Relaxed surfaces of Ge9Sb2 (Pmma)

Miller indices refer to the conventional cell with roughly a = 4.0 Å, b = 8.1 Å, c = 17.5 Å. A slab's termination, or an adsorbate's site, needn't be the most stable one. Unless it was free, the lattice is the bulk crystal's, which may come from another functional.

A (001) slab with H added as an adsorbate (36 Ge, 1 H and 8 Sb atoms), relaxed in RPBE with the first 34 atoms held:
45
Lattice="8.286 0 0 0 8.3476 0 0 0 30.3163" pbc="T T F"
Ge 4.547 8.343 5.637
Ge 2.215 8.343 6.562
Sb 5.112 2.338 7.091
Sb 1.072 2.358 7.104
Sb 1.072 5.98 7.104
Sb 5.112 6 7.091
Ge 7.223 2.044 8.782
Ge 7.223 6.295 8.782
Ge 3.125 2.144 8.894
Ge 3.125 6.195 8.894
Ge 7.233 4.169 10.205
Ge 3.08 8.343 10.248
Ge 7.232 8.343 10.265
Ge 3.068 4.169 10.382
Ge 0.966 4.169 11.747
Ge 5.19 4.169 11.727
Ge 1.017 8.343 11.717
Ge 5.151 8.343 11.695
Ge 5.168 2.069 13.15
Ge 5.168 6.27 13.15
Ge 0.999 2.077 13.174
Ge 0.999 6.262 13.174
Ge 3.096 2.082 14.599
Ge 7.213 2.063 14.624
Ge 3.096 6.256 14.599
Ge 7.213 6.275 14.624
Ge 3.118 4.169 16.04
Ge 7.183 4.169 16.033
Ge 3.081 8.343 16.049
Ge 7.229 8.343 16.086
Ge 1.001 4.169 17.395
Ge 1.022 8.343 17.525
Ge 5.145 8.343 17.508
Ge 5.158 4.169 17.565
Ge 1.025 2.137 18.878
Ge 1.025 6.202 18.878
Ge 5.157 2.042 19.001
Ge 5.157 6.297 19.001
Sb 3.023 2.246 20.653
Sb 7.305 2.329 20.656
Sb 7.305 6.01 20.656
Sb 3.023 6.092 20.653
Ge 8.192 8.343 21.767
Ge 2.472 8.343 22.254
H 7.447 8.343 23.152

A (001) slab with OH added as an adsorbate (36 Ge, 1 H, 1 O and 8 Sb atoms), relaxed in RPBE with the first 34 atoms held:
46
Lattice="8.286 0 0 0 8.3476 0 0 0 30.3163" pbc="T T F"
Ge 4.547 8.343 5.637
Ge 2.215 8.343 6.562
Sb 5.112 2.338 7.091
Sb 1.072 2.358 7.104
Sb 1.072 5.98 7.104
Sb 5.112 6 7.091
Ge 7.223 2.044 8.782
Ge 7.223 6.295 8.782
Ge 3.125 2.144 8.894
Ge 3.125 6.195 8.894
Ge 7.233 4.169 10.205
Ge 3.08 8.343 10.248
Ge 7.232 8.343 10.265
Ge 3.068 4.169 10.382
Ge 0.966 4.169 11.747
Ge 5.19 4.169 11.727
Ge 1.017 8.343 11.717
Ge 5.151 8.343 11.695
Ge 5.168 2.069 13.15
Ge 5.168 6.27 13.15
Ge 0.999 2.077 13.174
Ge 0.999 6.262 13.174
Ge 3.096 2.082 14.599
Ge 7.213 2.063 14.624
Ge 3.096 6.256 14.599
Ge 7.213 6.275 14.624
Ge 3.118 4.169 16.04
Ge 7.183 4.169 16.033
Ge 3.081 8.343 16.049
Ge 7.229 8.343 16.086
Ge 1.001 4.169 17.395
Ge 1.022 8.343 17.525
Ge 5.145 8.343 17.508
Ge 5.158 4.169 17.565
Ge 1.027 2.136 18.882
Ge 1.026 6.203 18.883
Ge 5.152 2.049 18.999
Ge 5.152 6.29 18.999
Sb 7.296 2.358 20.646
Sb 7.294 5.979 20.647
Sb 3.026 2.265 20.658
Sb 3.026 6.074 20.658
Ge 8.271 8.343 21.807
Ge 2.556 8.344 22.254
O 7.609 0 23.527
H 6.638 0 23.553

A (001) slab (36 Ge and 8 Sb atoms), relaxed in RPBE with the first 34 atoms held:
44
Lattice="8.286 0 0 0 8.3476 0 0 0 30.3163" pbc="T T F"
Ge 4.547 8.343 5.637
Ge 2.215 8.343 6.562
Sb 5.112 2.338 7.091
Sb 1.072 2.358 7.104
Sb 1.072 5.98 7.104
Sb 5.112 6 7.091
Ge 7.223 2.044 8.782
Ge 7.223 6.295 8.782
Ge 3.125 2.144 8.894
Ge 3.125 6.195 8.894
Ge 7.233 4.169 10.205
Ge 3.08 8.343 10.248
Ge 7.232 8.343 10.265
Ge 3.068 4.169 10.382
Ge 0.966 4.169 11.747
Ge 5.19 4.169 11.727
Ge 1.017 8.343 11.717
Ge 5.151 8.343 11.695
Ge 5.168 2.069 13.15
Ge 5.168 6.27 13.15
Ge 0.999 2.077 13.174
Ge 0.999 6.262 13.174
Ge 3.096 2.082 14.599
Ge 7.213 2.063 14.624
Ge 3.096 6.256 14.599
Ge 7.213 6.275 14.624
Ge 3.118 4.169 16.04
Ge 7.183 4.169 16.033
Ge 3.081 8.343 16.049
Ge 7.229 8.343 16.086
Ge 1.001 4.169 17.395
Ge 1.022 8.343 17.525
Ge 5.145 8.343 17.508
Ge 5.158 4.169 17.565
Ge 1.053 2.14 18.872
Ge 1.052 6.199 18.873
Ge 5.142 2.044 18.987
Ge 5.142 6.295 18.987
Sb 3.038 2.332 20.679
Sb 7.28 2.342 20.66
Sb 3.037 6.008 20.679
Sb 7.279 5.995 20.661
Ge 0.131 8.343 21.219
Ge 2.463 8.344 22.155
